Relaxed structures from a DFT study of the reaction MoO2Cl2 → MoO2Cl* + Cl* (dissociative adsorption) on bare TiN(100)

They can include metastable forms and reference structures, such as a clean host or a free molecule. Learned potentials proposed many of the starting structures, and made any amorphous part.

A slab (Cl2MoN52O2Ti52), relaxed in r2SCAN+rVV10 with the first 52 atoms held:
109
Lattice="10.77 0 0 0 10.77 0 0 0 22.5" pbc="T T F"
N 0 0 6
Ti 2.071 0.414 6
N 4.142 0.828 6
Ti 6.213 1.243 6
N 8.285 1.657 6
Ti 10.356 2.071 6
N 1.657 2.485 6
Ti 3.728 2.9 6
N 5.799 3.314 6
Ti 7.87 3.728 6
N 9.941 4.142 6
Ti 1.243 4.557 6
N 3.314 4.971 6
Ti 5.385 5.385 6
N 7.456 5.799 6
Ti 9.527 6.213 6
N 0.828 6.628 6
Ti 2.9 7.042 6
N 4.971 7.456 6
Ti 7.042 7.87 6
N 9.113 8.285 6
Ti 0.414 8.699 6
N 2.485 9.113 6
Ti 4.557 9.527 6
N 6.628 9.941 6
Ti 8.699 10.356 6
Ti 0 0 8.112
N 2.071 0.414 8.112
Ti 4.142 0.828 8.112
N 6.213 1.243 8.112
Ti 8.285 1.657 8.112
N 10.356 2.071 8.112
Ti 1.657 2.485 8.112
N 3.728 2.9 8.112
Ti 5.799 3.314 8.112
N 7.87 3.728 8.112
Ti 9.941 4.142 8.112
N 1.243 4.557 8.112
Ti 3.314 4.971 8.112
N 5.385 5.385 8.112
Ti 7.456 5.799 8.112
N 9.527 6.213 8.112
Ti 0.828 6.628 8.112
N 2.9 7.042 8.112
Ti 4.971 7.456 8.112
N 7.042 7.87 8.112
Ti 9.113 8.285 8.112
N 0.414 8.699 8.112
Ti 2.485 9.113 8.112
N 4.557 9.527 8.112
Ti 6.628 9.941 8.112
N 8.699 10.356 8.112
Ti 2.037 0.434 10.232
N 4.141 0.828 10.245
Ti 6.239 1.247 10.218
Ti 3.712 2.897 10.215
N 5.804 3.315 10.244
Ti 7.909 3.705 10.206
Ti 1.222 4.522 10.216
N 3.31 4.967 10.241
Ti 5.393 5.388 10.227
N 7.46 5.795 10.242
Ti 9.531 6.187 10.216
N 0.83 6.624 10.242
Ti 2.903 7.036 10.227
N 4.971 7.457 10.235
Ti 7.04 7.88 10.224
N 9.113 8.286 10.246
Ti 0.411 8.714 10.216
N 2.482 9.117 10.24
Ti 4.549 9.525 10.225
N 6.631 9.945 10.24
Ti 8.718 10.392 10.216
N 10.769 0.002 10.273
N 8.282 1.656 10.256
N 1.655 2.483 10.273
N 9.943 4.145 10.256
Ti 10.348 2.077 10.364
Ti 4.143 0.818 12.231
Ti 5.797 3.315 12.226
Ti 3.329 4.986 12.231
Ti 7.448 5.808 12.23
Ti 0.834 6.629 12.227
Ti 4.973 7.457 12.235
Ti 9.104 8.276 12.229
Ti 2.497 9.103 12.233
Ti 6.62 9.935 12.231
N 2.093 0.4 12.345
N 6.19 1.236 12.35
N 10.376 2.057 12.342
N 3.755 2.903 12.332
N 7.84 3.748 12.299
N 1.257 4.578 12.321
N 9.523 6.239 12.349
N 0.421 8.673 12.332
N 8.685 10.334 12.322
Ti 1.709 2.5 12.423
N 5.387 5.385 12.386
N 2.902 7.04 12.386
N 7.042 7.871 12.384
N 4.558 9.525 12.384
Ti 0.009 10.715 12.423
Ti 8.253 1.645 12.527
Ti 9.941 4.177 12.526
Mo 10.111 2.24 14.342
O 8.325 1.718 14.431
O 9.897 4.087 14.432
Cl 1.794 2.591 14.875
Cl 10.731 10.609 14.875

A slab (Cl2MoN52O2Ti52), relaxed in r2SCAN+rVV10 with the first 52 atoms held:
109
Lattice="10.77 0 0 0 10.77 0 0 0 22.5" pbc="T T F"
N 0 0 6
Ti 2.071 0.414 6
N 4.142 0.828 6
Ti 6.213 1.243 6
N 8.285 1.657 6
Ti 10.356 2.071 6
N 1.657 2.485 6
Ti 3.728 2.9 6
N 5.799 3.314 6
Ti 7.87 3.728 6
N 9.941 4.142 6
Ti 1.243 4.557 6
N 3.314 4.971 6
Ti 5.385 5.385 6
N 7.456 5.799 6
Ti 9.527 6.213 6
N 0.828 6.628 6
Ti 2.9 7.042 6
N 4.971 7.456 6
Ti 7.042 7.87 6
N 9.113 8.285 6
Ti 0.414 8.699 6
N 2.485 9.113 6
Ti 4.557 9.527 6
N 6.628 9.941 6
Ti 8.699 10.356 6
Ti 0 0 8.112
N 2.071 0.414 8.112
Ti 4.142 0.828 8.112
N 6.213 1.243 8.112
Ti 8.285 1.657 8.112
N 10.356 2.071 8.112
Ti 1.657 2.485 8.112
N 3.728 2.9 8.112
Ti 5.799 3.314 8.112
N 7.87 3.728 8.112
Ti 9.941 4.142 8.112
N 1.243 4.557 8.112
Ti 3.314 4.971 8.112
N 5.385 5.385 8.112
Ti 7.456 5.799 8.112
N 9.527 6.213 8.112
Ti 0.828 6.628 8.112
N 2.9 7.042 8.112
Ti 4.971 7.456 8.112
N 7.042 7.87 8.112
Ti 9.113 8.285 8.112
N 0.414 8.699 8.112
Ti 2.485 9.113 8.112
N 4.557 9.527 8.112
Ti 6.628 9.941 8.112
N 8.699 10.356 8.112
N -0.001 0.007 10.241
Ti 2.071 0.429 10.211
N 4.14 0.834 10.241
Ti 6.206 1.244 10.226
N 8.287 1.664 10.244
Ti 10.368 2.119 10.222
Ti 3.697 2.938 10.224
N 5.8 3.314 10.249
Ti 7.899 3.738 10.23
N 3.315 4.969 10.237
Ti 5.352 5.376 10.224
Ti 9.559 6.182 10.221
Ti 2.891 6.99 10.224
N 4.968 7.451 10.242
Ti 7.049 7.867 10.229
N 9.116 8.28 10.242
Ti 0.416 8.683 10.211
N 2.488 9.104 10.242
Ti 4.561 9.517 10.224
N 6.628 9.941 10.236
Ti 8.695 10.368 10.225
N 1.656 2.487 10.262
N 9.943 4.145 10.26
Ti 1.247 4.559 10.33
N 7.455 5.798 10.253
N 0.829 6.626 10.265
Ti 4.158 0.808 12.23
Ti 8.279 1.663 12.236
Ti 5.788 3.305 12.236
Ti 7.469 5.795 12.24
Ti 4.977 7.465 12.234
Ti 9.099 8.304 12.229
Ti 2.491 9.125 12.223
Ti 6.631 9.943 12.234
Ti 10.763 10.759 12.224
N 2.079 0.385 12.325
N 10.341 2.052 12.31
N 3.752 2.885 12.336
N 1.298 4.563 12.314
N 9.502 6.229 12.315
N 2.917 7.064 12.332
N 0.41 8.731 12.319
N 6.212 1.243 12.384
Ti 1.671 2.427 12.377
N 7.833 3.722 12.356
N 5.391 5.386 12.37
Ti 0.813 6.671 12.394
N 7.043 7.868 12.386
N 4.559 9.524 12.384
N 8.699 10.36 12.385
Ti 9.961 4.15 12.603
Ti 3.344 4.983 12.729
Mo 0.994 4.539 14.335
O 9.949 4.151 14.536
O 3.054 4.932 14.451
Cl 1.614 2.243 14.843
Cl 0.681 6.874 14.855

A slab (Cl2MoN52O2Ti52), relaxed in r2SCAN+rVV10 with the first 52 atoms held:
109
Lattice="10.77 0 0 0 10.77 0 0 0 22.5" pbc="T T F"
N 0 0 6
Ti 2.071 0.414 6
N 4.142 0.828 6
Ti 6.214 1.243 6
N 8.285 1.657 6
Ti 10.356 2.071 6
N 1.657 2.485 6
Ti 3.728 2.9 6
N 5.799 3.314 6
Ti 7.87 3.728 6
N 9.942 4.142 6
Ti 1.243 4.557 6
N 3.314 4.971 6
Ti 5.385 5.385 6
N 7.456 5.799 6
Ti 9.527 6.214 6
N 0.828 6.628 6
Ti 2.9 7.042 6
N 4.971 7.456 6
Ti 7.042 7.87 6
N 9.113 8.285 6
Ti 0.414 8.699 6
N 2.485 9.113 6
Ti 4.557 9.527 6
N 6.628 9.942 6
Ti 8.699 10.356 6
Ti 0 0 8.112
N 2.071 0.414 8.112
Ti 4.142 0.828 8.112
N 6.214 1.243 8.112
Ti 8.285 1.657 8.112
N 10.356 2.071 8.112
Ti 1.657 2.485 8.112
N 3.728 2.9 8.112
Ti 5.799 3.314 8.112
N 7.87 3.728 8.112
Ti 9.942 4.142 8.112
N 1.243 4.557 8.112
Ti 3.314 4.971 8.112
N 5.385 5.385 8.112
Ti 7.456 5.799 8.112
N 9.527 6.214 8.112
Ti 0.828 6.628 8.112
N 2.9 7.042 8.112
Ti 4.971 7.456 8.112
N 7.042 7.87 8.112
Ti 9.113 8.285 8.112
N 0.414 8.699 8.112
Ti 2.485 9.113 8.112
N 4.557 9.527 8.112
Ti 6.628 9.942 8.112
N 8.699 10.356 8.112
N 0.001 0.001 10.235
Ti 2.069 0.423 10.224
N 4.142 0.829 10.246
Ti 6.211 1.257 10.216
N 8.282 1.66 10.239
Ti 10.348 2.069 10.225
N 1.66 2.489 10.24
Ti 3.747 2.936 10.216
Ti 7.836 3.747 10.232
N 9.941 4.142 10.245
Ti 1.268 4.561 10.218
Ti 9.511 6.21 10.215
N 0.833 6.629 10.243
Ti 2.938 7.019 10.206
Ti 7.022 7.836 10.216
N 9.109 8.281 10.241
Ti 0.422 8.702 10.227
N 2.489 9.109 10.242
Ti 4.561 9.5 10.216
N 6.629 9.937 10.242
Ti 8.702 10.35 10.227
N 5.798 3.315 10.272
N 3.311 4.97 10.256
N 7.454 5.797 10.273
N 4.973 7.459 10.256
Ti 5.377 5.391 10.361
Ti 0.003 0.001 12.235
Ti 4.134 0.82 12.229
Ti 8.297 1.647 12.232
Ti 1.649 2.479 12.231
Ti 9.942 4.132 12.231
Ti 0.827 6.629 12.226
Ti 9.129 8.299 12.231
Ti 2.478 9.122 12.23
Ti 6.633 9.942 12.227
N 6.22 1.217 12.332
N 3.714 2.878 12.322
N 7.893 3.713 12.345
N 1.219 4.55 12.349
N 5.406 5.368 12.34
N 9.554 6.217 12.331
N 2.869 7.061 12.298
N 7.056 7.892 12.32
N 4.553 9.553 12.348
N 2.071 0.415 12.384
N 10.357 2.069 12.385
Ti 5.809 3.259 12.421
Ti 7.506 5.815 12.423
N 0.417 8.698 12.386
N 8.701 10.354 12.385
Ti 3.285 4.961 12.529
Ti 4.97 7.487 12.525
Mo 5.138 5.563 14.342
O 3.353 5.034 14.432
O 4.924 7.408 14.435
Cl 5.762 3.158 14.872
Cl 7.591 5.909 14.875

A slab (Cl2MoN52O2Ti52), relaxed in r2SCAN+rVV10 with the first 52 atoms held:
109
Lattice="10.77 0 0 0 10.77 0 0 0 22.5" pbc="T T F"
N 0 0 6
Ti 2.071 0.414 6
N 4.142 0.828 6
Ti 6.213 1.243 6
N 8.285 1.657 6
Ti 10.356 2.071 6
N 1.657 2.485 6
Ti 3.728 2.9 6
N 5.799 3.314 6
Ti 7.87 3.728 6
N 9.941 4.142 6
Ti 1.243 4.557 6
N 3.314 4.971 6
Ti 5.385 5.385 6
N 7.456 5.799 6
Ti 9.527 6.213 6
N 0.828 6.628 6
Ti 2.9 7.042 6
N 4.971 7.456 6
Ti 7.042 7.87 6
N 9.113 8.285 6
Ti 0.414 8.699 6
N 2.485 9.113 6
Ti 4.557 9.527 6
N 6.628 9.941 6
Ti 8.699 10.356 6
Ti 0 0 8.112
N 2.071 0.414 8.112
Ti 4.142 0.828 8.112
N 6.213 1.243 8.112
Ti 8.285 1.657 8.112
N 10.356 2.071 8.112
Ti 1.657 2.485 8.112
N 3.728 2.9 8.112
Ti 5.799 3.314 8.112
N 7.87 3.728 8.112
Ti 9.941 4.142 8.112
N 1.243 4.557 8.112
Ti 3.314 4.971 8.112
N 5.385 5.385 8.112
Ti 7.456 5.799 8.112
N 9.527 6.213 8.112
Ti 0.828 6.628 8.112
N 2.9 7.042 8.112
Ti 4.971 7.456 8.112
N 7.042 7.87 8.112
Ti 9.113 8.285 8.112
N 0.414 8.699 8.112
Ti 2.485 9.113 8.112
N 4.557 9.527 8.112
Ti 6.628 9.941 8.112
N 8.699 10.356 8.112
Ti 2.071 0.43 10.217
N 4.142 0.829 10.238
Ti 6.207 1.252 10.221
N 8.288 1.657 10.243
Ti 10.382 2.079 10.223
Ti 3.701 2.895 10.223
N 5.795 3.316 10.24
Ti 7.87 3.762 10.212
N 9.942 4.144 10.237
Ti 1.239 4.553 10.23
N 3.319 4.972 10.247
Ti 5.411 5.39 10.225
Ti 2.876 7.034 10.225
N 4.971 7.456 10.245
Ti 7.075 7.846 10.214
Ti 0.398 8.675 10.223
N 2.481 9.113 10.244
Ti 4.561 9.528 10.225
N 6.627 9.938 10.24
Ti 8.703 10.334 10.208
N 0.003 10.767 10.239
N 1.659 2.485 10.265
N 7.455 5.796 10.261
Ti 9.519 6.224 10.305
N 0.824 6.622 10.275
N 9.115 8.285 10.27
Ti 0.008 0.027 12.232
Ti 4.142 0.83 12.238
Ti 8.266 1.64 12.222
Ti 5.804 3.312 12.231
Ti 9.971 4.042 12.22
Ti 3.306 4.959 12.238
Ti 4.966 7.453 12.229
Ti 2.503 9.116 12.229
Ti 6.609 9.959 12.227
N 2.08 0.4 12.331
N 3.745 2.901 12.342
N 7.874 3.705 12.336
N 1.252 4.541 12.308
N 7.004 7.889 12.297
N 0.435 8.724 12.333
N 8.685 10.408 12.324
N 6.212 1.248 12.385
N 10.345 2.049 12.353
N 5.381 5.38 12.363
N 9.542 6.136 12.38
Ti 0.847 6.648 12.392
N 2.913 7.041 12.359
N 4.555 9.526 12.384
Ti 1.685 2.471 12.477
Ti 9.108 8.348 12.495
Ti 7.448 5.798 12.552
Mo 9.289 6.756 14.348
O 7.662 5.829 14.438
O 8.955 8.512 14.488
Cl 1.666 2.485 14.801
Cl 0.819 6.414 14.927

A slab (Cl2MoN52O2Ti52), relaxed in r2SCAN+rVV10 with the first 52 atoms held:
109
Lattice="10.77 0 0 0 10.77 0 0 0 22.5" pbc="T T F"
N 0 0 6
Ti 2.071 0.414 6
N 4.142 0.828 6
Ti 6.213 1.243 6
N 8.285 1.657 6
Ti 10.356 2.071 6
N 1.657 2.485 6
Ti 3.728 2.9 6
N 5.799 3.314 6
Ti 7.87 3.728 6
N 9.941 4.142 6
Ti 1.243 4.557 6
N 3.314 4.971 6
Ti 5.385 5.385 6
N 7.456 5.799 6
Ti 9.527 6.213 6
N 0.828 6.628 6
Ti 2.9 7.042 6
N 4.971 7.456 6
Ti 7.042 7.87 6
N 9.113 8.285 6
Ti 0.414 8.699 6
N 2.485 9.113 6
Ti 4.557 9.527 6
N 6.628 9.941 6
Ti 8.699 10.356 6
Ti 0 0 8.112
N 2.071 0.414 8.112
Ti 4.142 0.828 8.112
N 6.213 1.243 8.112
Ti 8.285 1.657 8.112
N 10.356 2.071 8.112
Ti 1.657 2.485 8.112
N 3.728 2.9 8.112
Ti 5.799 3.314 8.112
N 7.87 3.728 8.112
Ti 9.941 4.142 8.112
N 1.243 4.557 8.112
Ti 3.314 4.971 8.112
N 5.385 5.385 8.112
Ti 7.456 5.799 8.112
N 9.527 6.213 8.112
Ti 0.828 6.628 8.112
N 2.9 7.042 8.112
Ti 4.971 7.456 8.112
N 7.042 7.87 8.112
Ti 9.113 8.285 8.112
N 0.414 8.699 8.112
Ti 2.485 9.113 8.112
N 4.557 9.527 8.112
Ti 6.628 9.941 8.112
N 8.699 10.356 8.112
N 0 0.001 10.241
Ti 2.065 0.411 10.223
N 4.145 0.832 10.243
Ti 6.229 1.274 10.227
Ti 10.323 2.103 10.209
N 1.654 2.489 10.247
Ti 3.747 2.901 10.227
Ti 1.215 4.574 10.228
N 3.307 4.968 10.248
Ti 5.389 5.366 10.229
N 7.463 5.797 10.237
Ti 9.558 6.182 10.218
Ti 2.877 7.037 10.218
N 4.965 7.455 10.236
Ti 7.048 7.862 10.228
N 9.115 8.284 10.244
Ti 0.421 8.666 10.213
N 2.485 9.112 10.236
Ti 4.553 9.534 10.22
N 6.626 9.945 10.237
Ti 8.696 10.379 10.207
N 8.283 1.659 10.268
N 5.802 3.318 10.272
Ti 7.879 3.721 10.306
N 9.944 4.146 10.262
N 0.829 6.625 10.27
Ti 4.127 0.815 12.233
Ti 1.662 2.481 12.227
Ti 3.311 4.983 12.24
Ti 7.431 5.894 12.216
Ti 4.957 7.472 12.223
Ti 9.129 8.295 12.232
Ti 2.479 9.111 12.236
Ti 6.623 9.917 12.229
Ti 0.015 10.761 12.222
N 6.192 1.214 12.332
N 10.393 2.05 12.294
N 1.248 4.551 12.347
N 5.372 5.414 12.348
N 9.517 6.231 12.322
N 2.916 7.048 12.324
N 0.411 8.716 12.322
N 8.713 10.303 12.32
N 2.069 0.415 12.384
N 3.712 2.899 12.359
Ti 5.773 3.306 12.388
N 7.854 3.805 12.381
N 7.038 7.888 12.401
N 4.55 9.528 12.377
Ti 8.287 1.592 12.488
Ti 0.835 6.638 12.481
Ti 9.955 4.149 12.553
Mo 8.1 3.175 14.344
O 9.726 4.083 14.433
O 8.428 1.416 14.479
Cl 0.921 6.791 14.789
Cl 5.801 3.53 14.943

A slab (Cl2MoN52O2Ti52), relaxed in r2SCAN+rVV10 with the first 52 atoms held:
109
Lattice="10.77 0 0 0 10.77 0 0 0 22.5" pbc="T T F"
N 0 0 6
Ti 2.071 0.414 6
N 4.142 0.828 6
Ti 6.214 1.243 6
N 8.285 1.657 6
Ti 10.356 2.071 6
N 1.657 2.485 6
Ti 3.728 2.9 6
N 5.799 3.314 6
Ti 7.87 3.728 6
N 9.942 4.142 6
Ti 1.243 4.557 6
N 3.314 4.971 6
Ti 5.385 5.385 6
N 7.456 5.799 6
Ti 9.527 6.214 6
N 0.828 6.628 6
Ti 2.9 7.042 6
N 4.971 7.456 6
Ti 7.042 7.87 6
N 9.113 8.285 6
Ti 0.414 8.699 6
N 2.485 9.113 6
Ti 4.557 9.527 6
N 6.628 9.942 6
Ti 8.699 10.356 6
Ti 0 0 8.112
N 2.071 0.414 8.112
Ti 4.142 0.828 8.112
N 6.214 1.243 8.112
Ti 8.285 1.657 8.112
N 10.356 2.071 8.112
Ti 1.657 2.485 8.112
N 3.728 2.9 8.112
Ti 5.799 3.314 8.112
N 7.87 3.728 8.112
Ti 9.942 4.142 8.112
N 1.243 4.557 8.112
Ti 3.314 4.971 8.112
N 5.385 5.385 8.112
Ti 7.456 5.799 8.112
N 9.527 6.214 8.112
Ti 0.828 6.628 8.112
N 2.9 7.042 8.112
Ti 4.971 7.456 8.112
N 7.042 7.87 8.112
Ti 9.113 8.285 8.112
N 0.414 8.699 8.112
Ti 2.485 9.113 8.112
N 4.557 9.527 8.112
Ti 6.628 9.942 8.112
N 8.699 10.356 8.112
Ti 2.062 0.407 10.22
N 4.146 0.828 10.24
Ti 6.238 1.276 10.214
Ti 10.322 2.071 10.212
N 1.657 2.489 10.243
Ti 3.75 2.903 10.208
N 9.94 4.143 10.236
Ti 1.234 4.583 10.222
N 3.317 4.974 10.239
Ti 5.408 5.369 10.224
Ti 9.531 6.21 10.23
Ti 2.884 7.042 10.217
N 4.971 7.451 10.244
Ti 7.049 7.846 10.225
N 9.112 8.29 10.247
Ti 0.418 8.673 10.222
N 2.485 9.112 10.238
Ti 4.556 9.531 10.225
N 6.628 9.942 10.245
Ti 8.694 10.382 10.225
N 10.767 10.766 10.24
N 8.288 1.656 10.261
N 5.799 3.316 10.269
Ti 7.86 3.719 10.305
N 7.462 5.795 10.274
N 0.829 6.63 10.265
Ti 0.002 0.004 12.231
Ti 4.125 0.81 12.228
Ti 1.674 2.466 12.222
Ti 10.042 4.172 12.219
Ti 3.286 4.979 12.232
Ti 4.968 7.473 12.229
Ti 9.124 8.277 12.238
Ti 2.484 9.113 12.238
Ti 6.631 9.937 12.229
N 6.195 1.204 12.297
N 10.378 2.075 12.336
N 3.676 2.886 12.323
N 5.359 5.406 12.333
N 9.543 6.223 12.308
N 2.914 7.051 12.331
N 0.412 8.716 12.342
N 2.066 0.412 12.385
N 7.948 3.743 12.381
N 1.265 4.546 12.352
Ti 7.437 5.818 12.391
N 7.043 7.884 12.359
N 4.558 9.526 12.384
N 8.704 10.352 12.362
Ti 5.737 3.308 12.494
Ti 0.842 6.657 12.477
Ti 8.287 1.65 12.552
Mo 7.328 3.486 14.349
O 8.256 1.86 14.439
O 5.572 3.153 14.487
Cl 0.828 6.636 14.801
Cl 7.674 5.785 14.927
